Relaxed structures: P63mc AlN(10-10) on Pnma Mg2SiO4(100)

2 cells of AlN(10-10) on 1 of Mg2SiO4(100), with [0001] along [001]; the film is strained by −4.2% and −4.7% in the plane and +3.1% along its normal. The learned potential PET-MAD placed the film on the substrate, for up to three pairs of terminations. DFT then relaxed up to 6 Å on each side of the interface, with the rest of the substrate held and the rest of the film rigid, and the same atoms of each slab alone.

The interface (28 Al, 16 Mg, 28 N, 32 O and 8 Si atoms), relaxed in r2SCAN+rVV10:
112
Lattice="4.7394 0 0 0 5.9408 0 0 0 51.2" pbc="T T F"
Mg 2.177 4.458 6.51
O 1.323 0.153 6.724
O 1.326 2.82 6.726
Si 1.975 1.486 7.398
O 3.564 1.486 7.556
O 3.467 4.456 7.902
Mg 4.703 0.046 8.386
Mg 4.704 2.926 8.386
O 1.268 1.485 8.917
O 1.115 4.456 9.301
Si 2.723 4.456 9.406
O 3.43 3.16 10.091
O 3.431 5.751 10.094
Mg 2.389 1.485 10.636
Mg 0.049 4.456 11.206
O 1.063 0.187 11.813
O 1.063 2.784 11.813
Si 0.347 1.485 12.516
O 3.471 1.485 12.541
O 3.686 4.456 12.918
Mg 2.37 0 13.467
Mg 2.37 2.97 13.467
O 1.053 1.485 14.016
O 1.268 4.456 14.393
Si 4.392 4.456 14.418
O 3.677 3.157 15.121
O 3.677 5.754 15.121
Mg 4.699 1.485 15.729
Mg 2.329 4.456 16.263
O 1.307 0.187 16.87
O 1.307 2.784 16.87
Si 2.022 1.485 17.573
O 3.638 1.485 17.598
O 3.423 4.456 17.976
Mg 0 0 18.525
Mg 0 2.97 18.525
O 1.316 1.485 19.074
O 1.101 4.456 19.451
Si 2.717 4.456 19.476
O 3.432 3.157 20.179
O 3.432 5.754 20.179
Mg 2.414 1.485 20.774
Mg 0.025 4.455 21.359
O 1.058 0.186 21.882
O 1.058 2.784 21.882
Si 0.355 1.485 22.574
O 3.485 1.485 22.667
O 3.664 4.456 23.168
Mg 2.35 3.001 23.59
Mg 2.35 5.91 23.59
O 1.116 1.485 24.044
O 1.224 4.456 24.397
Si 4.397 4.456 24.664
O 3.724 3.098 25.377
O 3.724 5.814 25.377
Mg 0.397 1.485 25.788
N 1.259 0.064 27.135
N 1.259 2.907 27.135
Al 3.061 2.998 27.145
Al 3.061 5.914 27.145
N 3.678 1.486 28.041
Al 0.768 4.456 28.006
N 3.64 4.456 28.083
Al 0.819 1.486 28.216
Al 3.162 1.486 29.896
N 1.279 4.456 29.856
Al 3.137 4.456 29.887
N 1.311 1.486 29.963
Al 0.782 2.992 30.867
N 3.664 2.975 30.868
Al 0.782 5.92 30.867
N 3.664 5.938 30.868
N 1.295 0 32.655
Al 3.151 0.001 32.673
N 1.295 2.97 32.655
Al 3.151 2.971 32.673
Al 0.781 1.485 33.628
N 3.664 1.486 33.646
Al 0.781 4.456 33.628
N 3.664 4.457 33.646
N 1.295 1.485 35.423
Al 3.151 1.486 35.441
N 1.295 4.456 35.423
Al 3.151 4.456 35.441
Al 0.781 0 36.396
N 3.664 0.001 36.414
Al 0.781 2.971 36.396
N 3.664 2.971 36.414
N 1.295 0 38.191
Al 3.151 0.001 38.209
N 1.295 2.97 38.191
Al 3.151 2.971 38.209
Al 0.781 1.485 39.165
N 3.664 1.486 39.182
Al 0.781 4.456 39.165
N 3.664 4.457 39.182
N 1.3 1.484 40.955
Al 3.158 1.485 40.984
N 1.3 4.455 40.955
Al 3.158 4.455 40.984
Al 0.767 2.969 41.892
Al 0.767 5.94 41.892
N 3.66 0 41.955
N 3.66 2.97 41.955
N 1.315 2.969 43.711
N 1.315 5.939 43.711
Al 3.167 2.969 43.818
Al 3.167 5.939 43.818
Al 0.664 1.484 44.489
Al 0.664 4.454 44.489
N 3.664 1.484 44.722
N 3.664 4.455 44.722

The strained slab of P63mc AlN(10-10) alone (28 Al and 28 N atoms), relaxed in r2SCAN+rVV10:
56
Lattice="4.7394 0 0 0 5.9408 0 0 0 30.72" pbc="T T F"
N 1.299 0.001 6.545
N 1.299 2.971 6.545
Al 3.038 0.001 6.783
Al 3.038 2.971 6.783
Al 0.801 1.486 7.448
Al 0.801 4.457 7.448
N 3.69 1.486 7.564
N 3.69 4.457 7.564
N 1.294 1.487 9.314
N 1.294 4.457 9.314
Al 3.142 1.487 9.379
Al 3.142 4.457 9.379
Al 0.791 0.002 10.287
N 3.67 0.002 10.324
Al 0.791 2.972 10.287
N 3.67 2.972 10.324
N 1.295 0.002 12.096
Al 3.151 0.002 12.114
N 1.295 2.972 12.096
Al 3.151 2.973 12.114
Al 0.781 1.487 13.069
N 3.664 1.488 13.087
Al 0.781 4.457 13.069
N 3.664 4.458 13.087
N 1.295 1.487 14.864
Al 3.151 1.488 14.882
N 1.295 4.457 14.864
Al 3.151 4.458 14.882
Al 0.781 0.002 15.838
Al 0.781 2.972 15.838
N 3.664 0.003 15.855
N 3.664 2.973 15.855
N 1.295 0.002 17.633
N 1.295 2.972 17.633
Al 3.151 0.002 17.65
Al 3.151 2.973 17.65
Al 0.781 1.487 18.606
N 3.664 1.488 18.624
Al 0.781 4.457 18.606
N 3.664 4.458 18.624
N 1.3 1.486 20.396
Al 3.158 1.487 20.425
N 1.3 4.456 20.396
Al 3.158 4.457 20.425
Al 0.767 0.001 21.334
Al 0.767 2.971 21.334
N 3.66 0.002 21.396
N 3.66 2.972 21.396
N 1.315 0 23.153
N 1.315 2.97 23.153
Al 3.167 0 23.259
Al 3.167 2.971 23.259
Al 0.664 1.486 23.93
Al 0.664 4.456 23.93
N 3.664 1.486 24.163
N 3.664 4.456 24.163
